Relaxed structures from a DFT study of these cases:
- methoxo(methyl)bis(methylcyclopentadienyl)hafnium adsorbed on a full inhibitor layer of pyridine (bound by pyridine → C5H4N* + ½ H2; 4.7 per nm²) on bare Cu(111)
- the reaction [C5H4N]* + Hf(MeCp)2Me(OMe) → Me* + [C5H4N]Hf(MeCp)2(OMe)* (Hf(MeCp)2Me(OMe) = methoxo(methyl)bis(methylcyclopentadienyl)hafnium) at a full inhibitor layer of pyridine (bound by pyridine → C5H4N* + ½ H2; 4.7 per nm²) on bare Cu(111)
- methoxo(methyl)bis(methylcyclopentadienyl)hafnium adsorbed on a full inhibitor layer of pyridine (bound by pyridine → C5H4N* + ½ H2; 4.7 per nm²), less one molecule per cell, on bare Cu(111)
- the reaction [C5H4N]* + Hf(MeCp)2Me(OMe) → Me* + [C5H4N]Hf(MeCp)2(OMe)* (Hf(MeCp)2Me(OMe) = methoxo(methyl)bis(methylcyclopentadienyl)hafnium) at a full inhibitor layer of pyridine (bound by pyridine → C5H4N* + ½ H2; 4.7 per nm²), less one molecule per cell, on bare Cu(111)
- the reaction Hf(MeCp)2Me(OMe) → Hf(MeCp)2(OMe)* + Me* (Hf(MeCp)2Me(OMe) = methoxo(methyl)bis(methylcyclopentadienyl)hafnium) at a full inhibitor layer of pyridine (bound by pyridine → C5H4N* + ½ H2; 4.7 per nm²), less one molecule per cell, on bare Cu(111)

They can include metastable forms and reference structures, such as a clean host or a free molecule. Learned potentials proposed many of the starting structures, and made any amorphous part.

A slab (C49Cu108H48HfN7O), relaxed in r2SCAN+rVV10 with the first 54 atoms held:
214
Lattice="13.0813 0 0 -6.5407 11.3288 0 0 0 30" pbc="T T F"
Cu 2.907 0 6
Cu 7.267 0 6
Cu 11.628 0 6
Cu 0.727 1.259 6
Cu 5.087 1.259 6
Cu 9.448 1.259 6
Cu -1.454 2.518 6
Cu 2.907 2.518 6
Cu 7.267 2.518 6
Cu 0.727 3.776 6
Cu 5.087 3.776 6
Cu 9.448 3.776 6
Cu -1.454 5.035 6
Cu 2.907 5.035 6
Cu 7.267 5.035 6
Cu -3.634 6.294 6
Cu 0.727 6.294 6
Cu 5.087 6.294 6
Cu -1.454 7.553 6
Cu 2.907 7.553 6
Cu 7.267 7.553 6
Cu -3.634 8.811 6
Cu 0.727 8.811 6
Cu 5.087 8.811 6
Cu -5.814 10.07 6
Cu -1.453 10.07 6
Cu 2.907 10.07 6
Cu 1.454 0 8.056
Cu 5.814 0 8.056
Cu 10.174 0 8.056
Cu -0.727 1.259 8.056
Cu 3.634 1.259 8.056
Cu 7.994 1.259 8.056
Cu 1.454 2.518 8.056
Cu 5.814 2.518 8.056
Cu 10.174 2.518 8.056
Cu -0.727 3.776 8.056
Cu 3.634 3.776 8.056
Cu 7.994 3.776 8.056
Cu -2.907 5.035 8.056
Cu 1.454 5.035 8.056
Cu 5.814 5.035 8.056
Cu -0.727 6.294 8.056
Cu 3.634 6.294 8.056
Cu 7.994 6.294 8.056
Cu -2.907 7.553 8.056
Cu 1.454 7.553 8.056
Cu 5.814 7.553 8.056
Cu -5.087 8.811 8.056
Cu -0.727 8.811 8.056
Cu 3.634 8.811 8.056
Cu -2.907 10.07 8.056
Cu 1.454 10.07 8.056
Cu 5.814 10.07 8.056
Cu 2.175 1.248 10.049
Cu 0.002 0.02 10.1
Cu 8.707 0.006 10.136
Cu 6.546 1.238 10.052
Cu 10.899 1.24 10.138
Cu 8.742 2.498 10.106
Cu 2.184 3.761 10.134
Cu 6.523 3.777 10.137
Cu 10.898 3.77 10.057
Cu 0.002 5.01 10.1
Cu 4.361 4.999 10.088
Cu 8.716 5.007 10.142
Cu -2.212 6.303 10.1
Cu 2.16 6.277 10.071
Cu 6.526 6.264 10.149
Cu 8.702 7.528 10.05
Cu -0.013 7.56 10.097
Cu 4.377 7.554 10.091
Cu -2.175 8.789 10.123
Cu 2.157 8.807 10.079
Cu 6.533 8.788 10.142
Cu -4.395 10.053 10.073
Cu 4.384 10.06 10.105
Cu -2.164 11.309 10.092
Cu -0.006 2.513 10.163
Cu 4.368 2.494 10.153
Cu -0.014 10.049 10.159
Cu 7.293 2.478 12.043
Cu 2.89 7.563 12.034
Cu -3.642 11.274 12.035
Cu 2.933 2.408 12.138
Cu -1.481 5.069 12.054
Cu 2.892 5.095 12.12
Cu 0.697 6.313 12.099
Cu 5.039 6.26 12.141
Cu -3.693 8.804 12.057
Cu 2.933 10.041 12.074
Cu -5.807 10.103 12.14
Cu 11.688 0.037 12.162
Cu 9.405 1.136 12.214
Cu 5.151 1.21 12.153
Cu 0.799 1.277 12.199
Cu -1.459 2.586 12.166
Cu 9.514 3.764 12.181
Cu 0.699 3.887 12.223
Cu 7.263 4.902 12.222
Cu 9.417 6.335 12.16
Cu -1.483 7.496 12.211
Cu 7.283 7.536 12.168
Cu 5.077 8.725 12.215
Cu 0.81 8.836 12.205
Cu -1.56 9.96 12.198
Cu 0.694 11.327 12.206
Cu 5.086 3.664 12.254
C 6.066 0.351 13.846
C 1.824 2.134 13.824
C 10.423 2.878 13.836
C 4.054 5.549 13.77
C 8.092 6.81 13.842
C 5.638 10.698 13.923
C -0.676 7.479 13.982
N 9.746 1.711 14.082
N 1.202 3.332 14.069
N 4.608 4.338 14.104
N 7.712 5.511 14.079
N 0.444 8.255 14.084
N 5.506 9.344 14.07
N -1.313 10.618 14.067
H 3.108 7.31 14.539
H 2.795 0.456 14.746
H 7.132 1.942 14.799
H -1.593 4.485 14.755
C 3.554 6.358 14.805
H -4.292 8.615 14.761
C 2.303 1.405 14.927
C 10.922 3.584 14.941
C 8.514 7.58 14.939
C 6.473 1.099 14.964
H -0.518 1.205 14.969
C 12.479 0.129 15.063
H -2.126 6.37 15.107
C -1.207 6.937 15.165
C 5.721 8.747 15.247
H 1.905 9.132 15.237
C 9.573 1.25 15.319
C 1.052 3.802 15.307
C 7.784 4.979 15.299
H 5.647 7.667 15.257
C 1.032 8.484 15.264
C -1.751 10.31 15.286
H 9.061 0.297 15.408
H 7.51 3.933 15.385
C 4.689 3.956 15.38
H 0.585 4.777 15.399
H -2.411 9.452 15.353
H 5.103 2.974 15.556
C 3.658 5.973 16.13
C 6.036 0.777 16.24
C 2.128 1.875 16.219
C 10.708 3.133 16.237
C 8.548 7.044 16.218
C 6.124 10.851 16.294
C 10.017 1.944 16.438
C 1.484 3.091 16.419
C 4.251 4.752 16.43
C 8.189 5.714 16.406
C -0.59 7.147 16.388
C 0.563 7.929 16.443
C 6.035 9.466 16.388
C -1.373 11.032 16.41
H 3.273 6.616 16.913
H 2.498 1.3 17.063
H 6.366 1.361 17.095
H -1.991 3.698 17.082
H -4.22 7.654 17.061
H 12.891 0.126 17.167
H -1.005 6.718 17.296
H 6.216 8.944 17.32
H 3.462 9.454 17.286
H 9.851 1.534 17.427
H 1.341 3.503 17.41
H 8.222 5.245 17.382
H 1.071 8.113 17.382
H -1.754 10.756 17.386
H 4.348 4.402 17.451
H 0.977 10.377 17.73
C 3.155 10.102 18.094
C 1.854 10.611 18.315
H 4.633 7.539 18.503
H -0.834 9.181 18.749
H 2.336 6.208 18.95
C 4.005 10.659 19.084
H 5.064 10.477 19.184
C 8.421 0.13 19.443
C 4.163 7.386 19.463
H 7.264 1.925 19.575
H 6.316 0.445 19.709
C 2.959 6.678 19.699
H -1.294 7.831 19.802
C -0.743 8.779 19.767
C 9.759 0.15 19.921
C 7.266 0.909 19.981
O 0.587 8.585 20.117
Hf 2.452 9.08 20.244
H -1.23 9.477 20.46
C 4.634 7.86 20.707
H 10.106 0.697 20.784
H 5.524 8.45 20.868
H 7.303 0.995 21.068
H 0.673 5.977 21.097
C 2.687 6.698 21.09
C 3.723 7.44 21.704
C 1.528 6.051 21.771
H 1.787 5.041 22.103
C 2.312 9.944 22.324
H 1.667 10.826 22.354
H 1.214 6.617 22.649
H 3.798 7.651 22.759
H 3.277 10.235 22.752
H 1.874 9.203 23.002

A slab (C49Cu108H48HfN7O), relaxed in r2SCAN+rVV10 with the first 54 atoms held:
214
Lattice="13.0813 0 0 -6.5407 11.3288 0 0 0 30" pbc="T T F"
Cu 2.907 0 6
Cu 7.267 0 6
Cu 11.628 0 6
Cu 0.727 1.259 6
Cu 5.087 1.259 6
Cu 9.448 1.259 6
Cu -1.454 2.518 6
Cu 2.907 2.518 6
Cu 7.267 2.518 6
Cu 0.727 3.776 6
Cu 5.087 3.776 6
Cu 9.448 3.776 6
Cu -1.454 5.035 6
Cu 2.907 5.035 6
Cu 7.267 5.035 6
Cu -3.634 6.294 6
Cu 0.727 6.294 6
Cu 5.087 6.294 6
Cu -1.454 7.553 6
Cu 2.907 7.553 6
Cu 7.267 7.553 6
Cu -3.634 8.811 6
Cu 0.727 8.811 6
Cu 5.087 8.811 6
Cu -5.814 10.07 6
Cu -1.453 10.07 6
Cu 2.907 10.07 6
Cu 1.454 0 8.056
Cu 5.814 0 8.056
Cu 10.174 0 8.056
Cu -0.727 1.259 8.056
Cu 3.634 1.259 8.056
Cu 7.994 1.259 8.056
Cu 1.454 2.518 8.056
Cu 5.814 2.518 8.056
Cu 10.174 2.518 8.056
Cu -0.727 3.776 8.056
Cu 3.634 3.776 8.056
Cu 7.994 3.776 8.056
Cu -2.907 5.035 8.056
Cu 1.454 5.035 8.056
Cu 5.814 5.035 8.056
Cu -0.727 6.294 8.056
Cu 3.634 6.294 8.056
Cu 7.994 6.294 8.056
Cu -2.907 7.553 8.056
Cu 1.454 7.553 8.056
Cu 5.814 7.553 8.056
Cu -5.087 8.811 8.056
Cu -0.727 8.811 8.056
Cu 3.634 8.811 8.056
Cu -2.907 10.07 8.056
Cu 1.454 10.07 8.056
Cu 5.814 10.07 8.056
Cu 2.174 1.245 10.047
Cu 6.544 1.236 10.048
Cu 8.703 7.526 10.046
Cu 0.002 0.017 10.095
Cu 8.706 0.004 10.13
Cu 10.899 1.238 10.136
Cu 4.364 2.491 10.148
Cu 8.741 2.495 10.102
Cu 2.181 3.758 10.129
Cu 6.521 3.774 10.132
Cu 10.897 3.768 10.054
Cu -0.001 5.008 10.096
Cu 4.36 4.997 10.082
Cu 8.713 5.005 10.137
Cu -2.211 6.302 10.099
Cu 2.161 6.274 10.065
Cu 6.526 6.263 10.142
Cu -0.014 7.559 10.094
Cu 4.376 7.553 10.086
Cu -2.175 8.786 10.122
Cu 2.156 8.805 10.075
Cu 6.533 8.787 10.137
Cu -4.394 10.049 10.07
Cu 4.384 10.058 10.101
Cu -2.165 11.307 10.088
Cu -0.008 2.511 10.158
Cu -0.014 10.047 10.153
Cu 7.292 2.477 12.038
Cu 2.889 7.558 12.03
Cu -3.643 11.272 12.032
Cu 5.149 1.209 12.142
Cu 2.927 2.406 12.134
Cu -1.483 5.067 12.052
Cu 2.891 5.087 12.109
Cu 0.699 6.308 12.088
Cu 5.04 6.257 12.129
Cu -3.692 8.802 12.054
Cu 2.934 10.038 12.066
Cu -5.806 10.102 12.134
Cu 11.69 0.034 12.16
Cu 9.407 1.132 12.206
Cu 0.795 1.276 12.188
Cu -1.462 2.585 12.162
Cu 5.082 3.659 12.246
Cu 9.511 3.763 12.17
Cu 0.694 3.885 12.221
Cu 7.257 4.901 12.216
Cu 9.417 6.332 12.152
Cu -1.481 7.493 12.216
Cu 7.286 7.534 12.157
Cu 5.078 8.722 12.206
Cu 0.811 8.835 12.2
Cu -1.559 9.958 12.195
Cu 0.693 11.326 12.197
C 6.065 0.359 13.834
C 1.826 2.138 13.82
C 10.404 2.884 13.826
C 4.072 5.556 13.754
C 8.092 6.805 13.832
C 5.636 10.688 13.919
C -0.676 7.49 13.988
N 9.742 1.708 14.072
N 1.187 3.328 14.069
N 4.596 4.333 14.096
N 7.691 5.513 14.073
N 0.449 8.262 14.083
N 5.502 9.333 14.064
N -1.313 10.626 14.061
H 3.127 7.324 14.508
H 2.791 0.456 14.737
H -1.647 4.512 14.748
H -4.284 8.609 14.746
H 7.129 1.956 14.78
C 3.549 6.362 14.779
C 6.471 1.112 14.949
C 2.285 1.396 14.921
C 10.882 3.602 14.933
C 8.508 7.578 14.929
H -0.536 1.194 14.973
C 12.456 0.118 15.065
H -2.124 6.394 15.129
C -1.202 6.957 15.178
C 5.689 8.737 15.245
H 1.916 9.144 15.227
C 9.564 1.25 15.31
C 1.003 3.774 15.312
C 7.732 4.992 15.299
H 5.618 7.657 15.253
C 1.041 8.498 15.259
C -1.746 10.321 15.282
H 9.063 0.291 15.399
C 4.623 3.936 15.37
H 7.435 3.954 15.392
H 0.524 4.742 15.41
H -2.406 9.463 15.354
H 5.015 2.945 15.551
C 3.601 5.964 16.102
C 6.042 0.791 16.227
C 2.075 1.841 16.218
C 10.663 3.154 16.229
C 8.52 7.052 16.212
C 6.069 10.84 16.301
C 9.988 1.956 16.43
C 1.415 3.048 16.422
C 4.161 4.729 16.411
C 8.135 5.729 16.406
C -0.578 7.169 16.397
C 0.575 7.95 16.444
C 5.972 9.456 16.395
C -1.367 11.046 16.403
H 3.196 6.607 16.874
H 2.428 1.255 17.06
H 6.373 1.378 17.079
H -2.054 3.729 17.076
H -4.252 7.664 17.054
H 12.811 0.117 17.179
H -0.989 6.743 17.308
H 6.119 8.933 17.334
H 9.817 1.55 17.42
H 1.242 3.442 17.416
H 4.212 4.367 17.431
H 8.146 5.268 17.386
H 1.086 8.141 17.381
H 3.457 9.483 17.408
H -1.743 10.772 17.381
H 0.95 10.367 17.792
C 3.128 10.154 18.188
C 1.815 10.643 18.378
H 1.825 5.962 18.461
H 4.263 7.27 18.595
H -0.788 9.248 18.789
C 3.957 10.766 19.163
H 5.02 10.62 19.275
H 7.064 1.912 19.426
C 8.352 0.203 19.474
C 1.858 5.793 19.539
C 3.964 7.334 19.631
H 2.116 4.741 19.699
H -1.223 7.791 19.699
C -0.721 8.764 19.772
H 6.249 0.412 19.867
H 0.856 5.958 19.938
C 9.683 0.271 19.961
C 7.177 0.975 19.98
C 2.849 6.681 20.217
O 0.599 8.604 20.175
Hf 2.434 9.195 20.368
H 5.571 8.602 20.523
H -1.276 9.373 20.496
C 4.666 8.028 20.652
H 10.008 0.858 20.807
H 7.291 1.234 21.033
C 2.844 7.02 21.589
C 3.967 7.84 21.859
H 2.088 6.725 22.301
C 2.166 10.135 22.399
H 1.41 10.926 22.363
H 4.228 8.258 22.818
H 3.071 10.575 22.829
H 1.81 9.379 23.106

A slab (C49Cu108H48HfN7O), relaxed in r2SCAN+rVV10 with the first 54 atoms held:
214
Lattice="13.0813 0 0 -6.5407 11.3288 0 0 0 30" pbc="T T F"
Cu 2.907 0 6
Cu 7.267 0 6
Cu 11.628 0 6
Cu 0.727 1.259 6
Cu 5.087 1.259 6
Cu 9.448 1.259 6
Cu -1.454 2.518 6
Cu 2.907 2.518 6
Cu 7.267 2.518 6
Cu 0.727 3.776 6
Cu 5.087 3.776 6
Cu 9.448 3.776 6
Cu -1.454 5.035 6
Cu 2.907 5.035 6
Cu 7.267 5.035 6
Cu -3.634 6.294 6
Cu 0.727 6.294 6
Cu 5.087 6.294 6
Cu -1.454 7.553 6
Cu 2.907 7.553 6
Cu 7.267 7.553 6
Cu -3.634 8.811 6
Cu 0.727 8.811 6
Cu 5.087 8.811 6
Cu -5.814 10.07 6
Cu -1.453 10.07 6
Cu 2.907 10.07 6
Cu 1.454 0 8.056
Cu 5.814 0 8.056
Cu 10.174 0 8.056
Cu -0.727 1.259 8.056
Cu 3.634 1.259 8.056
Cu 7.994 1.259 8.056
Cu 1.454 2.518 8.056
Cu 5.814 2.518 8.056
Cu 10.174 2.518 8.056
Cu -0.727 3.776 8.056
Cu 3.634 3.776 8.056
Cu 7.994 3.776 8.056
Cu -2.907 5.035 8.056
Cu 1.454 5.035 8.056
Cu 5.814 5.035 8.056
Cu -0.727 6.294 8.056
Cu 3.634 6.294 8.056
Cu 7.994 6.294 8.056
Cu -2.907 7.553 8.056
Cu 1.454 7.553 8.056
Cu 5.814 7.553 8.056
Cu -5.087 8.811 8.056
Cu -0.727 8.811 8.056
Cu 3.634 8.811 8.056
Cu -2.907 10.07 8.056
Cu 1.454 10.07 8.056
Cu 5.814 10.07 8.056
Cu 6.533 1.256 10.045
Cu 8.714 7.518 10.041
Cu 8.702 0.027 10.145
Cu 13.059 0.004 10.091
Cu 10.893 1.241 10.148
Cu 2.181 1.273 10.097
Cu -0.005 2.488 10.135
Cu 8.756 2.515 10.103
Cu -2.146 3.777 10.069
Cu 2.184 3.762 10.107
Cu 6.523 3.786 10.126
Cu -0.021 5.024 10.11
Cu 4.342 5.014 10.091
Cu 8.74 5.012 10.119
Cu 2.119 6.285 10.082
Cu 6.53 6.259 10.147
Cu -0.001 7.53 10.127
Cu 4.359 7.543 10.086
Cu -2.165 8.774 10.124
Cu 2.164 8.822 10.065
Cu 6.534 8.772 10.104
Cu -4.371 10.057 10.06
Cu -0.024 10.062 10.13
Cu 4.377 10.059 10.1
Cu -2.202 11.316 10.123
Cu 4.348 2.518 10.171
Cu -2.174 6.256 10.153
Cu 7.307 2.513 12.029
Cu 2.885 7.57 12.033
Cu -3.679 8.779 12.046
Cu 7.24 10.041 12.041
Cu 5.145 1.275 12.125
Cu 0.72 3.752 12.101
Cu 9.616 3.824 12.12
Cu 2.866 5.116 12.089
Cu -3.627 6.349 12.117
Cu 5.044 6.269 12.133
Cu 0.802 8.858 12.12
Cu 2.914 10.077 12.074
Cu -3.731 11.287 12.121
Cu 7.209 0.027 12.189
Cu 11.624 0.005 12.212
Cu 0.722 1.226 12.206
Cu 9.378 1.193 12.245
Cu -1.412 2.571 12.162
Cu 2.948 2.575 12.23
Cu 5.162 3.763 12.249
Cu 7.343 4.938 12.205
Cu -1.464 7.495 12.203
Cu 7.273 7.545 12.162
Cu 5.074 8.716 12.162
Cu -1.582 9.981 12.178
Cu 0.549 6.193 12.283
C 5.975 0.409 13.8
C 2.039 0.702 13.821
C 10.556 2.957 13.794
C 3.735 5.438 13.848
C 8.146 6.914 13.817
C -0.412 7.354 13.91
Cu 1.586 4.817 14.048
N 7.954 5.567 14.018
N 0.559 8.325 13.987
N 5.234 9.268 14.047
N -1.346 10.638 14.036
C 5.161 10.631 14.022
N 2.646 1.897 14.11
N 9.668 1.944 14.076
N 4.754 4.532 14.091
H 6.939 2.077 14.706
H -1.163 4.355 14.672
H -4.306 8.735 14.749
H -5.431 10.302 14.683
H 2.5 6.96 14.764
C 6.329 1.203 14.899
C -1.927 3.616 14.885
C 8.581 7.683 14.91
C -4.922 11.232 14.896
C 3.229 6.178 14.951
H -1.785 6.211 15.111
C -0.967 6.919 15.133
H 5.523 7.515 15.081
C 1.018 8.794 15.149
H 1.794 9.554 15.081
H 8.14 3.928 15.249
C 8.215 5.008 15.202
C 5.382 8.584 15.184
H 11.821 1.05 15.252
C 9.37 1.608 15.331
C 5.262 4.409 15.321
H -2.367 9.432 15.345
C -1.757 10.323 15.26
C 5.222 11.299 15.251
C 2.8 2.297 15.371
H 6.051 3.683 15.435
H 8.719 0.75 15.455
H 3.255 3.266 15.523
C 1.828 0.291 16.209
C 5.926 0.874 16.185
C 10.788 3.323 16.192
C 3.754 6.019 16.231
C 8.748 7.122 16.166
C 8.574 5.749 16.315
C -0.507 7.407 16.347
C 9.867 2.304 16.425
C 4.801 5.124 16.419
C 0.524 8.348 16.363
C 5.357 9.208 16.42
C 5.255 10.596 16.447
C -1.401 11.074 16.373
C 2.425 1.517 16.454
H 0.363 3.771 16.777
H 6.216 1.493 17.029
H -1.859 3.881 17.018
H 0.903 5.434 17.031
H -4.044 7.742 17.009
H -5.029 10.977 17.025
H 3.362 6.607 17.052
H 2.014 4.107 17.267
H 8.735 5.248 17.26
H -0.938 7.048 17.278
H 5.435 8.62 17.327
H 0.905 8.767 17.287
H 9.567 2.01 17.424
C 0.977 4.412 17.414
H 5.27 4.979 17.385
H -1.746 10.777 17.356
H 5.25 11.127 17.395
H 2.603 1.88 17.458
H 0.068 1.767 17.924
H 1.806 7.135 18.642
H -2.919 6.427 18.711
C -0.031 2.036 18.963
H 3.461 5.051 18.994
H 10.914 2.632 19.125
H 9.887 4.788 19.328
O -1.245 5.466 19.383
C -2.607 5.706 19.476
C 1.868 6.519 19.526
C -1.207 2.489 19.598
Hf 0.389 4.447 19.587
C 2.741 5.413 19.71
H 2.033 1.752 19.758
C 1.006 2.039 19.926
H -0.469 7.979 19.985
H -2.869 6.122 20.457
C 1.068 6.66 20.678
C 0.041 7.716 20.913
C -0.914 2.773 20.957
C 2.47 4.856 20.97
C 0.456 2.483 21.153
H 0.504 8.622 21.314
H 2.961 3.998 21.403
H 10.372 3.784 21.566
C 1.408 5.6 21.556
H -0.713 7.383 21.627
C 11.2 3.226 22.002
H 0.987 2.593 22.087
H 10.775 2.368 22.532
H 0.972 5.428 22.53
H -1.4 3.863 22.746

A slab (C44Cu108H44HfN6O), relaxed in r2SCAN+rVV10 with the first 54 atoms held:
204
Lattice="13.0813 0 0 -6.5407 11.3288 0 0 0 30" pbc="T T F"
Cu 2.907 0 6
Cu 7.267 0 6
Cu 11.628 0 6
Cu 0.727 1.259 6
Cu 5.087 1.259 6
Cu 9.448 1.259 6
Cu -1.454 2.518 6
Cu 2.907 2.518 6
Cu 7.267 2.518 6
Cu 0.727 3.776 6
Cu 5.087 3.776 6
Cu 9.448 3.776 6
Cu -1.454 5.035 6
Cu 2.907 5.035 6
Cu 7.267 5.035 6
Cu -3.634 6.294 6
Cu 0.727 6.294 6
Cu 5.087 6.294 6
Cu -1.454 7.553 6
Cu 2.907 7.553 6
Cu 7.267 7.553 6
Cu -3.634 8.811 6
Cu 0.727 8.811 6
Cu 5.087 8.811 6
Cu -5.814 10.07 6
Cu -1.453 10.07 6
Cu 2.907 10.07 6
Cu 1.454 0 8.056
Cu 5.814 0 8.056
Cu 10.174 0 8.056
Cu -0.727 1.259 8.056
Cu 3.634 1.259 8.056
Cu 7.994 1.259 8.056
Cu 1.454 2.518 8.056
Cu 5.814 2.518 8.056
Cu 10.174 2.518 8.056
Cu -0.727 3.776 8.056
Cu 3.634 3.776 8.056
Cu 7.994 3.776 8.056
Cu -2.907 5.035 8.056
Cu 1.454 5.035 8.056
Cu 5.814 5.035 8.056
Cu -0.727 6.294 8.056
Cu 3.634 6.294 8.056
Cu 7.994 6.294 8.056
Cu -2.907 7.553 8.056
Cu 1.454 7.553 8.056
Cu 5.814 7.553 8.056
Cu -5.087 8.811 8.056
Cu -0.727 8.811 8.056
Cu 3.634 8.811 8.056
Cu -2.907 10.07 8.056
Cu 1.454 10.07 8.056
Cu 5.814 10.07 8.056
Cu 2.171 1.243 10.047
Cu 8.701 7.533 10.048
Cu 13.073 0.011 10.101
Cu 6.549 1.24 10.053
Cu 4.362 2.484 10.146
Cu 8.745 2.5 10.103
Cu -2.179 3.773 10.054
Cu 6.52 3.773 10.131
Cu 0.014 4.999 10.113
Cu 4.357 4.996 10.093
Cu 8.702 5.022 10.134
Cu -2.219 6.288 10.09
Cu 2.176 6.272 10.07
Cu -0.007 7.541 10.065
Cu 4.364 7.55 10.108
Cu -2.175 8.813 10.107
Cu 2.175 8.809 10.069
Cu 6.524 8.782 10.139
Cu -4.397 10.049 10.072
Cu -0.017 10.066 10.126
Cu 4.375 10.058 10.12
Cu -2.163 11.31 10.102
Cu 8.719 0.016 10.155
Cu 10.901 1.246 10.156
Cu -0.007 2.512 10.169
Cu 2.179 3.757 10.151
Cu 6.517 6.27 10.153
Cu 7.297 2.473 12.037
Cu -3.632 11.262 12.038
Cu 2.921 2.39 12.139
Cu 9.495 3.798 12.124
Cu -1.462 5.104 12.071
Cu 2.875 5.098 12.131
Cu 0.7 6.332 12.113
Cu -1.445 7.53 12.106
Cu 2.843 7.576 12.081
Cu -3.664 8.815 12.059
Cu 0.724 8.786 12.107
Cu 2.887 10.021 12.104
Cu -5.801 10.081 12.131
Cu 11.673 0.021 12.18
Cu 0.779 1.248 12.175
Cu 5.162 1.185 12.158
Cu -1.468 2.613 12.174
Cu 5.071 3.638 12.223
Cu 7.229 4.91 12.207
Cu 5.021 6.259 12.152
Cu -3.623 6.365 12.176
Cu 7.317 7.527 12.173
Cu 5.08 8.711 12.21
Cu 0.716 11.305 12.202
Cu 9.428 1.149 12.272
Cu 0.692 3.885 12.276
Cu -1.521 9.938 12.259
C 6.118 0.366 13.848
C 1.853 2.05 13.814
C 10.329 3.09 13.815
C 4.119 5.54 13.789
C 8.253 6.703 13.83
C 5.572 10.661 13.943
N 4.523 4.255 14.049
N 9.788 1.869 14.118
N 1.13 3.181 14.108
N 7.634 5.502 14.068
N 5.516 9.299 14.061
N -1.214 10.608 14.122
H -1.953 4.899 14.633
H 3.273 7.31 14.649
H 2.858 0.352 14.661
H 7.17 2.013 14.724
H -3.922 8.408 14.758
C 6.549 1.149 14.933
C 2.285 1.245 14.884
C 10.71 3.928 14.876
C 3.599 6.297 14.854
C 8.695 7.444 14.941
H 12.406 1.161 15.028
C 12.357 0.081 15.102
H 5.742 7.603 15.21
H 1.688 8.533 15.151
C 5.75 8.686 15.227
C 4.412 3.732 15.273
C 7.471 5.036 15.305
H 0.29 6.498 15.296
C 9.651 1.473 15.384
H 4.709 2.697 15.378
C 0.819 3.491 15.367
H 6.987 4.071 15.396
H -1.463 6.712 15.36
H 1.425 10.244 15.434
C -1.585 10.315 15.368
H 9.248 0.48 15.532
H 0.238 4.394 15.508
H -2.231 9.45 15.483
H -0.403 8.085 15.571
C -0.517 7.028 15.807
C 1.871 9.343 15.864
H 2.958 9.49 15.946
C 3.528 5.774 16.133
C 6.201 0.824 16.236
C 1.968 1.569 16.193
C 10.537 3.537 16.196
C 8.515 6.97 16.232
C 6 10.786 16.326
C 1.205 2.703 16.443
C 3.943 4.464 16.351
C 7.894 5.741 16.424
C 5.991 9.397 16.391
C 10.001 2.282 16.458
C -1.166 11.058 16.463
H 3.134 6.375 16.944
H 2.3 0.934 17.009
H -2.259 4.203 17.006
H 6.563 1.419 17.069
H -4.232 7.551 17.085
O 1.299 9.07 17.107
H 12.713 0.05 17.219
H 3.884 4.001 17.329
C -0.512 6.795 17.279
H 6.176 8.869 17.319
H 0.912 2.984 17.448
H 7.742 5.327 17.413
H 9.863 1.922 17.47
H -1.456 10.769 17.464
H 1.131 5.326 17.575
H 4.016 8.111 17.924
H 3.421 10.798 17.946
C 0.356 5.941 18.009
H -2.087 8.182 17.994
C -1.352 7.423 18.221
Hf 0.988 8.231 18.804
C 3.507 8.171 18.875
C 3.425 10.759 19.036
H 9.218 0.134 19.406
C -0.008 5.991 19.384
H 3.159 6.036 19.412
H -1.201 9.986 19.394
H 4.405 11.108 19.374
C -1.053 6.921 19.517
C 3.148 9.375 19.526
C 3.04 7.083 19.649
H 0.307 10.837 19.731
C -0.202 9.87 19.823
H 0.455 5.434 20.183
H -1.529 7.222 20.438
C 2.467 9.021 20.714
C 2.399 7.612 20.797
H -0.347 9.69 20.894
H 2.054 9.717 21.427
H 1.937 7.044 21.589
